Relaxed structures from a DFT study of these cases:
- interstitial F in NiAl (Pm-3m)
- a neutral Al vacancy in NiAl (Pm-3m); reconstructed, with one Ni atom moved from its own site to a site of Al
- F trapped at a vacancy of Al in NiAl (Pm-3m)
- a neutral Ni vacancy in NiAl (Pm-3m)
- F trapped at a vacancy of Ni in NiAl (Pm-3m)
- F migration by the interstitial mechanism in NiAl (Pm-3m)

They can include metastable forms, forms that only their symmetry keeps from distorting, and reference structures, such as a clean host or a free molecule. Many lattices were held, and may come from another functional. Learned potentials proposed many of the starting structures, and made any amorphous part.

A supercell (54 Al, 1 F and 54 Ni atoms), relaxed in r2SCAN:
109
Lattice="8.5857 0 8.5857 0 8.5857 8.5857 -8.5857 0 8.5857" pbc="T T T"
Al -1.43 1.435 4.288
Al 1.431 1.425 4.335
Ni -2.857 0.01 5.723
Ni 5.715 0.009 5.725
Ni -2.855 2.849 5.717
Ni -0.002 2.865 5.715
Al -1.427 4.287 7.146
Al -4.286 1.429 7.169
Al -1.425 1.432 7.157
Al 1.43 1.43 7.166
Al 4.285 1.433 7.157
Al 1.431 4.285 7.151
Ni -2.839 2.873 8.586
Ni -0.009 2.877 8.586
Ni 2.87 2.877 8.586
Ni 5.697 2.877 8.586
Ni -5.469 3.083 8.588
Ni -2.857 5.728 8.587
Ni -0.01 5.692 8.587
Ni 2.872 5.697 8.586
Ni -0.127 8.403 8.586
Al -4.286 1.428 10.004
Al -1.425 1.432 10.016
Al 1.43 1.43 10.007
Al 4.285 1.433 10.016
Al 7.143 1.431 10.003
Al -1.428 4.287 10.028
Al 1.431 4.284 10.022
Al 4.286 4.29 10.028
Al -1.463 7.118 10.038
Al 1.43 7.133 10.011
Al -4.246 4.34 10.064
Al -7.144 1.315 10.278
Ni -2.857 0.009 11.45
Ni 5.716 0.01 11.447
Ni -5.733 2.877 11.432
Ni -2.855 2.849 11.456
Ni -0.003 2.865 11.458
Ni 2.861 2.867 11.459
Ni 5.713 2.851 11.457
Ni -2.856 5.724 11.474
Ni 0.004 5.719 11.456
Ni 2.856 5.719 11.458
Ni 5.715 5.727 11.477
Ni -0.061 8.551 11.452
Al 1.43 1.425 12.837
Al -4.298 1.434 12.874
Al -1.43 1.434 12.885
Al 4.287 1.435 12.884
Al -7.157 4.292 12.875
Al -4.297 4.288 12.878
Al -1.429 4.287 12.879
Al 1.428 4.292 12.884
Al 4.289 4.287 12.881
Al 7.157 4.287 12.88
Al -4.284 7.152 12.865
Al -1.44 7.154 12.887
Al 1.429 7.165 12.872
Al 4.302 7.151 12.893
Ni -5.724 2.867 14.299
Ni -2.873 2.851 14.301
Ni 0.006 2.87 14.326
Ni 2.851 2.875 14.326
Ni -8.582 5.719 14.303
Ni -5.73 5.72 14.3
Ni -2.871 5.728 14.281
Ni 0.003 5.744 14.294
Ni 2.854 5.742 14.295
Ni 5.73 5.724 14.286
Ni -5.662 8.542 14.299
Ni -0.011 8.584 14.305
Ni 2.871 8.582 14.308
Al 1.44 1.315 15.48
Al -4.3 4.29 15.73
Al -1.486 4.346 15.688
Al 1.428 4.337 15.736
Al 4.339 4.339 15.695
Al -7.156 7.133 15.748
Al -4.263 7.12 15.721
Al 7.122 7.117 15.722
Al -1.432 7.16 15.735
Al 1.429 7.166 15.742
Al 4.291 7.157 15.737
Al -1.444 1.43 15.755
F 1.39 1.841 17.172
Ni -0.274 3.103 17.169
Ni -2.872 5.732 17.172
Ni -0.021 5.738 17.172
Ni 2.878 5.735 17.172
Ni -5.603 8.414 17.172
Ni -2.852 8.57 17.172
Ni -0.013 8.575 17.172
Ni 2.872 8.574 17.172
Ni 5.714 8.57 17.173
Al 1.427 4.337 18.608
Al -4.263 7.119 18.623
Al -1.432 7.16 18.609
Al 1.429 7.166 18.603
Al 4.291 7.158 18.608
Al -1.485 4.345 18.654
Ni 0.007 2.87 20.019
Ni 0.003 5.744 20.05
Ni 2.854 5.742 20.05
Ni -5.661 8.54 20.045
Ni -0.011 8.584 20.039
Ni 2.87 8.583 20.036
Al -1.44 7.152 21.457
Al 1.428 7.165 21.472
Ni -0.062 8.549 22.893

A supercell (53 Al, 1 F and 54 Ni atoms), relaxed in r2SCAN:
108
Lattice="8.5857 0 8.5857 0 8.5857 8.5857 -8.5857 0 8.5857" pbc="T T T"
Ni -0.007 -0.001 2.86
Al -1.397 1.407 4.319
Ni 1.432 1.421 4.325
Ni -2.863 2.853 5.722
Ni -0.021 2.881 5.73
Ni 2.876 2.89 5.781
Al -4.271 1.401 7.135
Al 1.428 1.43 7.09
Al -1.434 1.433 7.162
Al 4.295 1.426 7.157
Al -1.433 4.29 7.159
Al 1.421 4.302 7.168
Ni -8.58 0.017 8.598
Ni 0.014 0.003 8.576
Ni 2.849 0.002 8.575
Ni 5.726 0.01 8.59
Ni -5.737 0.053 8.636
Ni -2.894 2.862 8.605
Ni -0.001 2.853 8.573
Ni 2.86 2.856 8.566
Ni 5.718 2.862 8.583
Ni -0.001 5.732 8.588
Al -4.255 1.407 10.01
Al -1.421 1.421 10.01
Al 1.433 1.437 10.013
Al 4.284 1.432 10.016
Al 7.141 1.429 10.021
Al -4.26 4.306 10.017
Al -1.421 4.297 10.012
Al 1.432 4.287 10.018
Al 4.284 4.29 10.017
Al 1.423 7.145 10.015
Al -1.428 7.161 10.029
Al -7.142 1.431 10.146
F -6.197 2.905 10.921
Ni -0.02 2.864 11.445
Ni 2.89 8.488 11.43
Ni -2.878 0.017 11.467
Ni -2.842 2.852 11.45
Ni 2.875 2.863 11.454
Ni 5.702 2.857 11.464
Ni 8.396 2.874 11.5
Ni -2.881 5.71 11.453
Ni 0.002 5.73 11.458
Ni 2.856 5.738 11.455
Ni -2.862 8.583 11.459
Al -4.422 1.459 12.844
Al -1.431 1.429 12.882
Al 1.432 1.434 12.874
Al 4.29 1.422 12.879
Al -7.152 4.211 12.898
Al -4.31 4.281 12.863
Al -1.43 4.292 12.883
Al 1.431 4.291 12.872
Al 4.29 4.3 12.878
Al 7.127 4.316 12.905
Al -1.434 7.143 12.879
Al 4.302 7.148 12.89
Al -4.287 7.162 12.894
Al 1.428 7.212 12.885
Ni -2.871 0.018 14.297
Ni 0.002 0.009 14.314
Ni -2.891 2.849 14.278
Ni -0.005 2.86 14.309
Ni 2.875 2.865 14.291
Ni -8.585 5.736 14.321
Ni -5.733 5.706 14.288
Ni -2.862 5.716 14.314
Ni 0.015 5.719 14.301
Ni 2.851 5.731 14.303
Ni 5.727 5.741 14.314
Ni -5.73 8.578 14.317
Ni -2.852 8.578 14.306
Ni -0.017 8.553 14.336
Ni 2.885 8.566 14.326
Al -1.431 1.442 15.743
Al 1.429 1.434 15.741
Al -4.29 4.298 15.744
Al -1.427 4.275 15.74
Al 1.429 4.287 15.737
Al 4.314 4.317 15.717
Al -1.423 7.142 15.737
Al -4.303 7.154 15.746
Al 4.287 7.156 15.747
Al 7.16 7.175 15.741
Al 1.442 7.138 15.752
Al -7.147 7.165 15.75
Ni 2.932 2.855 16.995
Ni 0.041 2.846 17.222
Ni -5.727 5.73 17.171
Ni -2.857 5.715 17.174
Ni -0.008 5.718 17.166
Ni 2.87 5.674 17.215
Ni 5.748 5.748 17.163
Ni -2.834 8.558 17.162
Al -1.44 4.291 18.606
Al 1.431 4.306 18.61
Al -4.281 7.143 18.594
Al -1.418 7.148 18.615
Al 1.427 7.159 18.599
Al 4.298 7.167 18.595
Ni -2.86 5.731 20.034
Ni -0.001 8.581 20.034
Ni 2.864 8.572 20.032
Ni 0.044 5.676 20.057
Ni 2.867 5.804 20.052
Al -1.424 7.159 21.462
Al 1.422 7.163 21.476

A supercell (53 Al, 1 F and 54 Ni atoms), relaxed in r2SCAN:
108
Lattice="8.5857 0 8.5857 0 8.5857 8.5857 -8.5857 0 8.5857" pbc="T T T"
Ni -2.856 0.001 2.873
Al -1.378 1.425 4.298
Ni 1.461 1.473 4.252
Ni -2.839 0.004 5.72
Ni 2.873 0 5.72
Ni -2.857 2.852 5.722
Ni -0.019 2.862 5.741
Ni -0.01 5.718 5.736
Ni 2.888 2.892 5.781
Al -4.269 1.4 7.136
Al 1.434 1.433 7.092
Al -1.432 1.432 7.167
Al 4.298 1.425 7.158
Al -1.442 4.278 7.164
Al 1.421 4.297 7.168
Ni -5.742 0.031 8.612
Ni 0.021 0.005 8.584
Ni 2.853 0.011 8.577
Ni -2.909 2.853 8.627
Ni 0.001 2.854 8.581
Ni 2.857 2.85 8.567
Ni -0.01 5.719 8.589
Ni -0.009 8.575 8.595
Al -4.271 1.389 10.007
Al -1.421 1.418 10.011
Al 1.433 1.437 10.016
Al 4.29 1.436 10.017
Al 7.143 1.417 10.013
Al -4.288 4.279 10.028
Al -1.427 4.291 10.016
Al 1.436 4.287 10.019
Al 4.285 4.287 10.019
Al -1.441 7.145 10.031
Al 1.421 7.139 10.013
Al -7.157 1.413 10.132
F -5.737 3.395 10.949
Ni -0.016 2.863 11.447
Ni 8.482 2.878 11.435
Ni 2.887 8.524 11.421
Ni -2.878 0.019 11.468
Ni 2.866 0.021 11.457
Ni -2.796 2.845 11.466
Ni 2.866 2.852 11.459
Ni 5.734 2.856 11.455
Ni -2.908 5.682 11.454
Ni -0.002 5.725 11.458
Ni 2.857 5.737 11.458
Ni -0.018 8.565 11.45
Al -4.418 1.47 12.838
Al -1.427 1.42 12.889
Al 1.425 1.432 12.88
Al 4.301 1.43 12.881
Al -7.158 4.183 12.896
Al -4.269 4.304 12.921
Al -1.421 4.296 12.892
Al 1.433 4.29 12.875
Al 4.291 4.29 12.876
Al 7.142 4.298 12.893
Al -1.433 7.142 12.878
Al 4.298 7.149 12.885
Al -4.269 7.177 12.909
Al 1.434 7.21 12.877
Ni -2.878 0.011 14.297
Ni -2.878 2.842 14.288
Ni -0.006 2.857 14.315
Ni 2.867 2.851 14.295
Ni -5.741 5.7 14.276
Ni -2.834 5.733 14.341
Ni 0.021 5.724 14.305
Ni 2.854 5.729 14.303
Ni 5.715 5.719 14.315
Ni -5.728 8.579 14.317
Ni 0.004 8.582 14.309
Al -1.434 1.432 15.75
Al 1.406 1.404 15.725
Al -1.417 4.275 15.749
Al 1.433 4.288 15.736
Al 4.288 4.289 15.735
Al -7.154 7.15 15.747
Al -4.301 7.153 15.744
Al -1.407 7.159 15.736
Al 1.445 7.153 15.743
Al 4.279 7.155 15.74
Al 7.145 7.157 15.741
Al -4.284 4.299 15.753
Ni 2.859 2.785 17.003
Ni 0.054 2.835 17.22
Ni -2.858 2.862 17.172
Ni -5.724 5.728 17.167
Ni -2.851 5.722 17.173
Ni 0.001 5.733 17.162
Ni 2.864 5.687 17.205
Ni 5.722 5.731 17.165
Ni -2.834 8.555 17.162
Ni 5.714 8.58 17.177
Al -1.436 4.296 18.6
Al 1.416 4.292 18.603
Al -4.284 7.141 18.597
Al -1.416 7.149 18.618
Al 1.434 7.161 18.605
Al 4.287 7.162 18.604
Ni -2.856 5.723 20.034
Ni -0.006 8.582 20.038
Ni 0.053 5.677 20.059
Ni 2.86 5.904 20.114
Al -1.433 7.147 21.463
Al 1.405 7.175 21.491
Ni -0.017 8.58 22.901

A supercell (54 Al, 1 F and 53 Ni atoms), relaxed in r2SCAN:
108
Lattice="8.5857 0 8.5857 0 8.5857 8.5857 -8.5857 0 8.5857" pbc="T T T"
Ni 0.01 0.01 2.935
Al -1.44 1.444 4.299
Al 1.444 1.445 4.295
Ni -2.861 0 5.717
Ni 0.004 0.005 5.698
Ni 2.862 0.001 5.717
Ni -2.858 2.865 5.732
Ni 0 2.863 5.717
Al -4.29 1.435 7.148
Al 1.43 1.431 7.143
Al 4.269 1.46 7.126
Al 1.459 4.269 7.125
Al -1.429 1.424 7.154
Al -1.431 4.285 7.153
Ni -2.883 0.003 8.584
Ni 0.013 0.014 8.583
Ni 2.845 0.012 8.582
Ni 5.541 0.071 8.583
Ni 0.011 2.843 8.583
Ni 5.737 2.842 8.583
Ni -2.865 2.859 8.583
Ni 2.866 2.866 8.583
Ni 0.073 5.534 8.585
Ni 2.84 5.739 8.584
F -0.5 8.053 8.573
Al -7.179 1.407 9.993
Al -4.29 1.435 10.018
Al -1.429 1.423 10.012
Al 1.43 1.43 10.023
Al 4.269 1.459 10.04
Al 7.15 1.466 10.026
Al -4.293 4.293 10
Al -1.431 4.285 10.013
Al 1.459 4.268 10.042
Al 4.297 4.298 10.012
Al -1.421 7.166 10.017
Al 1.467 7.15 10.029
Ni -5.736 0.008 11.436
Ni -2.862 -0.001 11.45
Ni 2.862 0.001 11.449
Ni 5.761 0.009 11.399
Ni -8.579 2.852 11.436
Ni -5.725 2.862 11.435
Ni -2.858 2.865 11.434
Ni 0 2.861 11.449
Ni -2.867 5.72 11.438
Ni 0.008 5.762 11.399
Ni 0.004 0.004 11.468
Ni 2.867 2.867 11.463
Ni 5.716 2.887 11.468
Ni 2.887 5.716 11.469
Al -4.286 1.427 12.873
Al -1.441 1.444 12.867
Al 1.444 1.444 12.871
Al 4.3 1.426 12.88
Al -7.159 4.301 12.873
Al -4.29 4.297 12.858
Al -1.418 4.302 12.865
Al 1.425 4.3 12.879
Al 4.295 4.295 12.893
Al 7.168 4.302 12.887
Al 1.443 7.146 12.885
Al -4.284 7.169 12.865
Al -1.434 7.152 12.878
Al 4.301 7.168 12.887
Ni 0.01 0.01 14.228
Ni 2.848 0.007 14.318
Ni 0.006 2.849 14.318
Ni -5.718 2.869 14.289
Ni -2.87 2.888 14.284
Ni 2.86 2.861 14.316
Ni -5.697 5.717 14.283
Ni -2.856 5.731 14.298
Ni -0.002 5.725 14.302
Ni 2.863 5.728 14.318
Ni 5.717 5.718 14.313
Ni -2.825 0.01 14.352
Ni -8.577 5.762 14.352
Al -1.437 1.466 15.725
Al -4.288 4.299 15.741
Al -1.438 4.307 15.729
Al 1.434 4.296 15.734
Al -7.119 7.149 15.723
Al -4.28 7.149 15.729
Al -1.426 7.161 15.743
Al 1.423 7.158 15.739
Al 4.284 7.155 15.739
Al 7.161 7.163 15.73
Al 1.407 1.407 15.759
Al 4.292 4.293 15.752
Ni 2.838 2.839 17.169
Ni -0.008 2.893 17.169
Ni -2.866 5.721 17.17
Ni 0.002 5.704 17.169
Ni 2.859 5.722 17.169
Ni 5.757 5.757 17.169
Ni -5.692 8.578 17.169
Al -1.438 4.306 18.609
Al 1.434 4.297 18.604
Al -4.28 7.149 18.61
Al -1.426 7.161 18.595
Al 1.423 7.158 18.598
Al 4.284 7.156 18.598
Ni -2.857 5.73 20.04
Ni -0.001 5.725 20.035
Ni 2.865 5.729 20.019
Al 1.443 7.146 21.452
Al -1.435 7.152 21.459
